Relaxed structures from a DFT study of the reaction Cl* + H* → HCl(g) (recombinative desorption) at neighbouring atoms of two dimers in one row (Si-Cl and C-H) on otherwise H-covered Si(001)-2×1

They can include metastable forms and reference structures, such as a clean host or a free molecule. Learned potentials proposed many of the starting structures, and made any amorphous part.

A slab (CClH47Si111), relaxed in r2SCAN+rVV10 with the first 64 atoms held:
160
Lattice="15.3748 0 0 0 15.3748 0 0 0 25" pbc="T T F"
H 1.922 0.789 6
H 5.766 0.789 6
H 9.609 0.789 6
H 13.453 0.789 6
H 1.922 3.055 6
H 5.766 3.055 6
H 9.609 3.055 6
H 13.453 3.055 6
H 1.922 4.633 6
H 5.766 4.633 6
H 9.609 4.633 6
H 13.453 4.633 6
H 1.922 6.899 6
H 5.766 6.899 6
H 9.609 6.899 6
H 13.453 6.899 6
H 1.922 8.476 6
H 5.766 8.476 6
H 9.609 8.476 6
H 13.453 8.476 6
H 1.922 10.742 6
H 5.766 10.742 6
H 9.609 10.742 6
H 13.453 10.742 6
H 1.922 12.32 6
H 5.766 12.32 6
H 9.609 12.32 6
H 13.453 12.32 6
H 1.922 14.586 6
H 5.766 14.586 6
H 9.609 14.586 6
H 13.453 14.586 6
Si 1.922 1.922 6.968
Si 5.766 1.922 6.968
Si 9.609 1.922 6.968
Si 13.453 1.922 6.968
Si 1.922 5.766 6.968
Si 5.766 5.766 6.968
Si 9.609 5.766 6.968
Si 13.453 5.766 6.968
Si 1.922 9.609 6.968
Si 5.766 9.609 6.968
Si 9.609 9.609 6.968
Si 13.453 9.609 6.968
Si 1.922 13.453 6.968
Si 5.766 13.453 6.968
Si 9.609 13.453 6.968
Si 13.453 13.453 6.968
Si 0 1.922 8.327
Si 3.844 1.922 8.327
Si 7.687 1.922 8.327
Si 11.531 1.922 8.327
Si 0 5.766 8.327
Si 3.844 5.766 8.327
Si 7.687 5.766 8.327
Si 11.531 5.766 8.327
Si 0 9.609 8.327
Si 3.844 9.609 8.327
Si 7.687 9.609 8.327
Si 11.531 9.609 8.327
Si 0 13.453 8.327
Si 3.844 13.453 8.327
Si 7.687 13.453 8.327
Si 11.531 13.453 8.327
Si 7.644 0.002 9.679
Si 11.568 0.001 9.683
Si 3.877 3.843 9.687
Si 7.653 3.844 9.688
Si 11.555 3.844 9.693
Si 15.338 3.844 9.687
Si 3.886 7.694 9.695
Si 7.644 7.685 9.678
Si 11.57 7.686 9.682
Si 15.339 7.691 9.692
Si 3.868 11.531 9.673
Si 7.651 11.531 9.674
Si 11.584 11.531 9.664
Si 15.347 11.531 9.683
Si 3.886 15.368 9.696
Si 15.338 15.371 9.692
Si 9.601 0.025 10.934
Si 9.603 7.661 10.929
Si 9.629 11.531 10.908
Si 1.92 3.844 10.959
Si 9.599 3.843 10.977
Si 1.924 7.69 10.962
Si 1.923 11.531 10.96
Si 1.923 15.371 10.961
Si 5.768 3.842 11.132
Si 13.447 3.843 11.134
Si 13.446 7.697 11.143
Si 5.751 11.533 11.102
Si 13.459 11.531 11.12
Si 13.445 15.365 11.143
Si 5.78 7.711 11.152
Si 5.781 15.352 11.153
Si 9.627 9.595 12.196
Si 9.62 13.463 12.199
Si 1.92 1.921 12.275
Si 9.598 1.916 12.29
Si 1.921 5.766 12.275
Si 9.603 5.774 12.287
Si 1.928 9.612 12.28
Si 1.927 13.45 12.279
Si 5.769 1.913 12.534
Si 13.445 1.918 12.538
Si 5.764 5.774 12.529
Si 13.448 5.768 12.538
Si 13.439 9.634 12.544
Si 5.8 9.66 12.55
Si 13.436 13.429 12.544
Si 5.805 13.404 12.554
Si 7.887 9.859 13.73
Si 7.891 13.217 13.743
Si 0.108 1.92 13.771
Si 3.733 1.92 13.767
Si 7.789 1.864 13.79
Si 11.411 1.912 13.783
Si 0.11 5.767 13.771
Si 3.733 5.768 13.769
Si 7.785 5.82 13.779
Si 11.416 5.774 13.783
Si 0.109 9.615 13.772
Si 3.748 9.619 13.773
Si 11.374 9.635 13.753
Si 0.107 13.447 13.771
Si 3.748 13.442 13.77
Si 11.369 13.428 13.751
C 8.436 11.531 14.583
Si 10.403 11.531 14.815
Si 8.397 7.838 14.934
Si 0.72 3.843 14.988
Si 3.128 3.843 14.987
Si 8.39 3.846 14.993
Si 10.799 3.844 14.993
Si 0.724 7.691 14.987
Si 3.135 7.693 14.988
Si 10.804 7.716 14.979
Si 0.719 11.531 14.997
Si 3.124 11.532 14.998
Si 8.394 15.231 14.969
Si 10.797 15.345 14.981
Si 0.721 15.37 14.986
Si 3.132 15.369 14.983
H 8.043 11.522 15.609
H 10.642 11.53 16.288
H 3.663 -0.001 16.379
H 0.185 3.843 16.383
H 3.664 3.843 16.381
H 11.328 3.845 16.389
H 7.867 3.852 16.39
H 0.191 7.691 16.382
H 3.665 7.688 16.383
H 11.303 7.743 16.385
H 0.179 11.531 16.389
H 3.662 11.532 16.391
H 7.866 15.251 16.367
H 11.337 15.319 16.372
H 0.191 15.371 16.382
Cl 7.619 7.846 16.874

A slab (CH46Si111), relaxed in r2SCAN+rVV10 with the first 64 atoms held:
158
Lattice="15.3748 0 0 0 15.3748 0 0 0 25" pbc="T T F"
H 1.922 0.789 6
H 5.766 0.789 6
H 9.609 0.789 6
H 13.453 0.789 6
H 1.922 3.055 6
H 5.766 3.055 6
H 9.609 3.055 6
H 13.453 3.055 6
H 1.922 4.633 6
H 5.766 4.633 6
H 9.609 4.633 6
H 13.453 4.633 6
H 1.922 6.899 6
H 5.766 6.899 6
H 9.609 6.899 6
H 13.453 6.899 6
H 1.922 8.476 6
H 5.766 8.476 6
H 9.609 8.476 6
H 13.453 8.476 6
H 1.922 10.742 6
H 5.766 10.742 6
H 9.609 10.742 6
H 13.453 10.742 6
H 1.922 12.32 6
H 5.766 12.32 6
H 9.609 12.32 6
H 13.453 12.32 6
H 1.922 14.586 6
H 5.766 14.586 6
H 9.609 14.586 6
H 13.453 14.586 6
Si 1.922 1.922 6.968
Si 5.766 1.922 6.968
Si 9.609 1.922 6.968
Si 13.453 1.922 6.968
Si 1.922 5.766 6.968
Si 5.766 5.766 6.968
Si 9.609 5.766 6.968
Si 13.453 5.766 6.968
Si 1.922 9.609 6.968
Si 5.766 9.609 6.968
Si 9.609 9.609 6.968
Si 13.453 9.609 6.968
Si 1.922 13.453 6.968
Si 5.766 13.453 6.968
Si 9.609 13.453 6.968
Si 13.453 13.453 6.968
Si 0 1.922 8.327
Si 3.844 1.922 8.327
Si 7.687 1.922 8.327
Si 11.531 1.922 8.327
Si 0 5.766 8.327
Si 3.844 5.766 8.327
Si 7.687 5.766 8.327
Si 11.531 5.766 8.327
Si 0 9.609 8.327
Si 3.844 9.609 8.327
Si 7.687 9.609 8.327
Si 11.531 9.609 8.327
Si 0 13.453 8.327
Si 3.844 13.453 8.327
Si 7.687 13.453 8.327
Si 11.531 13.453 8.327
Si 7.646 0.004 9.677
Si 11.575 0.004 9.676
Si 3.878 3.844 9.684
Si 7.656 3.843 9.683
Si 11.568 3.842 9.684
Si 15.343 3.843 9.684
Si 3.888 7.698 9.694
Si 7.652 7.688 9.68
Si 11.583 7.688 9.675
Si 15.343 7.692 9.69
Si 3.858 11.533 9.672
Si 7.646 11.526 9.682
Si 11.548 11.517 9.692
Si 15.335 11.532 9.682
Si 3.888 15.37 9.696
Si 15.338 15.372 9.691
Si 9.61 0.018 10.918
Si 9.62 7.641 10.922
Si 1.924 -0.001 10.96
Si 1.924 3.846 10.958
Si 9.61 3.813 10.955
Si 1.927 7.695 10.961
Si 1.912 11.537 10.958
Si 9.586 11.484 10.974
Si 5.77 3.846 11.125
Si 13.456 3.842 11.127
Si 13.454 7.706 11.143
Si 13.447 11.538 11.121
Si 5.74 11.554 11.099
Si 13.447 15.364 11.142
Si 5.785 7.727 11.151
Si 5.783 15.361 11.152
Si 9.637 5.744 12.244
Si 9.609 13.47 12.197
Si 1.922 1.923 12.273
Si 9.604 1.903 12.282
Si 1.928 5.77 12.273
Si 9.637 9.506 12.287
Si 1.92 9.618 12.276
Si 1.921 13.455 12.28
Si 5.773 1.923 12.533
Si 13.448 1.92 12.534
Si 5.76 5.784 12.51
Si 13.464 5.769 12.523
Si 13.443 9.643 12.546
Si 5.771 9.685 12.547
Si 13.423 13.434 12.548
Si 5.805 13.421 12.556
Si 7.802 5.847 13.712
Si 0.11 1.924 13.768
Si 3.737 1.923 13.765
Si 7.796 1.888 13.786
Si 11.415 1.91 13.778
Si 0.117 5.77 13.768
Si 3.74 5.773 13.768
Si 11.434 5.771 13.757
Si 0.109 9.622 13.774
Si 3.73 9.633 13.774
Si 11.414 9.667 13.801
Si 7.781 10.009 13.834
Si 7.882 13.235 13.755
Si 11.357 13.426 13.751
Si 0.099 13.453 13.769
Si 3.745 13.45 13.766
C 8.479 11.581 14.388
Si 8.487 7.922 14.674
Si 10.324 11.549 14.813
Si 0.72 0 14.985
Si 3.13 -0.001 14.982
Si 0.724 3.847 14.986
Si 3.132 3.847 14.984
Si 8.41 3.889 14.967
Si 10.815 3.853 14.977
Si 0.724 7.696 14.984
Si 3.134 7.7 14.983
Si 10.852 7.717 14.955
Si 0.713 11.541 14.998
Si 3.117 11.546 15.001
Si 8.39 15.261 14.982
Si 10.795 15.349 14.98
H 10.569 11.564 16.285
H 0.19 0.004 16.381
H 3.662 0.003 16.377
H 0.191 3.85 16.381
H 3.668 3.848 16.378
H 7.874 3.915 16.36
H 11.336 3.862 16.376
H 0.195 7.69 16.381
H 3.666 7.697 16.378
H 11.239 7.666 16.395
H 0.171 11.537 16.389
H 3.657 11.54 16.393
H 7.876 15.306 16.385
H 11.342 15.331 16.369

A slab (CH46Si111), relaxed in r2SCAN+rVV10 with the first 64 atoms held:
158
Lattice="15.3748 0 0 0 15.3748 0 0 0 25" pbc="T T F"
H 1.922 0.789 6
H 5.766 0.789 6
H 9.609 0.789 6
H 13.453 0.789 6
H 1.922 3.055 6
H 5.766 3.055 6
H 9.609 3.055 6
H 13.453 3.055 6
H 1.922 4.633 6
H 5.766 4.633 6
H 9.609 4.633 6
H 13.453 4.633 6
H 1.922 6.899 6
H 5.766 6.899 6
H 9.609 6.899 6
H 13.453 6.899 6
H 1.922 8.476 6
H 5.766 8.476 6
H 9.609 8.476 6
H 13.453 8.476 6
H 1.922 10.742 6
H 5.766 10.742 6
H 9.609 10.742 6
H 13.453 10.742 6
H 1.922 12.32 6
H 5.766 12.32 6
H 9.609 12.32 6
H 13.453 12.32 6
H 1.922 14.586 6
H 5.766 14.586 6
H 9.609 14.586 6
H 13.453 14.586 6
Si 1.922 1.922 6.968
Si 5.766 1.922 6.968
Si 9.609 1.922 6.968
Si 13.453 1.922 6.968
Si 1.922 5.766 6.968
Si 5.766 5.766 6.968
Si 9.609 5.766 6.968
Si 13.453 5.766 6.968
Si 1.922 9.609 6.968
Si 5.766 9.609 6.968
Si 9.609 9.609 6.968
Si 13.453 9.609 6.968
Si 1.922 13.453 6.968
Si 5.766 13.453 6.968
Si 9.609 13.453 6.968
Si 13.453 13.453 6.968
Si 0 1.922 8.327
Si 3.844 1.922 8.327
Si 7.687 1.922 8.327
Si 11.531 1.922 8.327
Si 0 5.766 8.327
Si 3.844 5.766 8.327
Si 7.687 5.766 8.327
Si 11.531 5.766 8.327
Si 0 9.609 8.327
Si 3.844 9.609 8.327
Si 7.687 9.609 8.327
Si 11.531 9.609 8.327
Si 0 13.453 8.327
Si 3.844 13.453 8.327
Si 7.687 13.453 8.327
Si 11.531 13.453 8.327
Si 7.644 0.003 9.677
Si 11.571 0.001 9.68
Si 3.88 3.843 9.687
Si 7.655 3.844 9.687
Si 11.559 3.843 9.69
Si 15.34 3.843 9.685
Si 3.885 7.694 9.695
Si 7.645 7.686 9.68
Si 11.567 7.689 9.685
Si 15.337 7.691 9.691
Si 3.866 11.531 9.673
Si 7.653 11.53 9.677
Si 11.575 11.528 9.67
Si 15.344 11.531 9.682
Si 3.886 15.369 9.694
Si 15.338 15.372 9.69
Si 9.604 0.028 10.926
Si 9.6 7.659 10.94
Si 9.621 11.518 10.927
Si 1.922 3.844 10.958
Si 9.604 3.839 10.971
Si 1.923 7.691 10.96
Si 1.92 11.532 10.958
Si 1.923 15.372 10.96
Si 5.771 3.844 11.133
Si 13.451 3.842 11.13
Si 13.446 7.699 11.144
Si 5.749 11.535 11.101
Si 13.456 11.531 11.12
Si 5.78 15.355 11.15
Si 13.447 15.364 11.141
Si 5.78 7.712 11.152
Si 9.634 9.582 12.233
Si 9.627 13.467 12.192
Si 1.921 1.921 12.273
Si 9.602 1.914 12.285
Si 1.922 5.767 12.274
Si 9.608 5.765 12.282
Si 1.923 9.612 12.277
Si 1.925 13.451 12.278
Si 5.771 1.914 12.534
Si 13.447 1.918 12.535
Si 5.768 5.777 12.53
Si 13.449 5.766 12.533
Si 13.438 9.635 12.546
Si 5.785 9.662 12.548
Si 5.798 13.408 12.547
Si 13.435 13.43 12.543
Si 7.875 13.214 13.743
Si 11.374 13.424 13.75
Si 0.109 1.921 13.768
Si 3.735 1.92 13.766
Si 7.794 1.862 13.788
Si 11.414 1.909 13.779
Si 0.11 5.767 13.768
Si 3.735 5.769 13.767
Si 7.792 5.83 13.775
Si 11.42 5.77 13.776
Si 0.107 9.616 13.771
Si 3.738 9.621 13.771
Si 11.391 9.634 13.778
Si 7.838 9.89 13.776
Si 0.106 13.448 13.769
Si 3.745 13.444 13.768
C 8.499 11.537 14.338
Si 10.364 11.532 14.793
Si 8.423 7.846 14.901
Si 0.72 3.844 14.986
Si 3.129 3.844 14.985
Si 8.396 3.849 14.986
Si 10.805 3.842 14.987
Si 0.721 7.691 14.985
Si 3.131 7.693 14.984
Si 10.815 7.706 14.979
Si 0.717 11.533 14.995
Si 3.122 11.534 14.997
Si 8.405 15.231 14.971
Si 10.807 15.343 14.978
Si 0.721 15.371 14.985
Si 3.131 15.37 14.982
H 10.531 11.552 16.276
H 3.663 -0.001 16.378
H 0.187 3.844 16.381
H 3.664 3.844 16.379
H 11.332 3.843 16.384
H 7.875 3.852 16.385
H 0.189 7.689 16.38
H 3.662 7.69 16.379
H 11.324 7.707 16.382
H 0.177 11.533 16.387
H 3.66 11.533 16.389
H 7.876 15.25 16.368
H 11.345 15.323 16.37
H 0.19 15.372 16.38
